Tetragonal Cu2NiAlTe4 from first principles

Cu2NiAlTe4 was derived from Cu3AlTe4 (I-42m; itself a constructed crystal) by replacing 33.3% of the Cu by Ni in an ordered pattern.

r2SCAN: meta-GGA DFT (VASP), gave the structure
PBEsol: plane-wave DFT (VASP), relaxed for itself
PET-OMat-S: machine-learned potential, relaxed for itself
BEEF-vdW: plane-wave DFT (VASP), relaxed for itself

Computing times, on virtual CPUs of a shared AMD EPYC server
Method | k-points | One run
r2SCAN (VASP) | 9×9×9 | not given
r2SCAN (GPAW) | 9×9×9 | 10 min on 8 CPUs
PBEsol (VASP) | 9×9×9 | not given
BEEF-vdW (VASP) | 9×9×9 | not given
PET-OMat-S | n/a | under 1 s on 1 CPU
PBEsol+DMFT (w2dynamics) | 6×6×6 | not given
One run is the wall time to compute the 8-atom cell from scratch, at fixed geometry with those k-points, plus any analysis of its bands, orbitals and charges, which differs between methods. DMFT's k-points and times are for primitive cells, which can have fewer atoms, and one run covers its bands and all the iterations of its loop.

The properties listed below are for a state with no moment on Ni. BEEF-vdW is a GGA with nonlocal correlation for dispersion forces, fitted with surface chemistry in mind. The density of states is a broadened average over interpolated bands, and can be 20% or more from the value at the Fermi level itself.

The crystal is tetragonal (I-42m). Its primitive cell in fractional coordinates:
a, b, c = 7.23, 7.23, 7.23 Å; α, β, γ = 131.97°, 131.97°, 70.28°
Al 0.5 0.5 0
Ni 0 0 0
Cu 0.25 0.75 0.5
Cu 0.75 0.25 0.5
Te 0.8887 0.363 0
Te 0.637 0.637 0.5257
Te 0.363 0.8887 0
Te 0.1113 0.1113 0.4743

At 0 K, PET-OMat-S finds no imaginary vibration in a supercell of 64 atoms. Its r2SCAN energy of mixing from Cu3AlTe4 and Ni3AlTe4 in the I-42m structure is +7 meV/atom.

Property | Method and value
Formation energy (eV/atom) | r2SCAN gives −0.227, PBEsol gives −0.133, PET-OMat-S gives −0.181, BEEF-vdW gives −0.167
Volume per atom (Å³) | r2SCAN gives 25.59, PBEsol gives 25.03, PET-OMat-S gives 26.14, BEEF-vdW gives 26.96
Bulk modulus (GPa) | PET-OMat-S gives 54
Density of states within 0.4 eV of E_F (states/eV per atom) | r2SCAN gives 0.67, PBEsol gives 0.65, BEEF-vdW gives 0.75

It has no band gap in r2SCAN, and the states at the Fermi level are mainly Ni d and Te p. Dynamical mean-field theory (PBEsol+DMFT in w2dynamics; U = 8.5 eV and J = 0.93 eV on Ni d; a static U of 2 eV on Te p) describes the paramagnet at 600 K. Such results depend on U and J, and some true Mott insulators stay metals. The paramagnet is a Fermi liquid. It has a mass enhancement of 1.4 and no large unscreened d moment.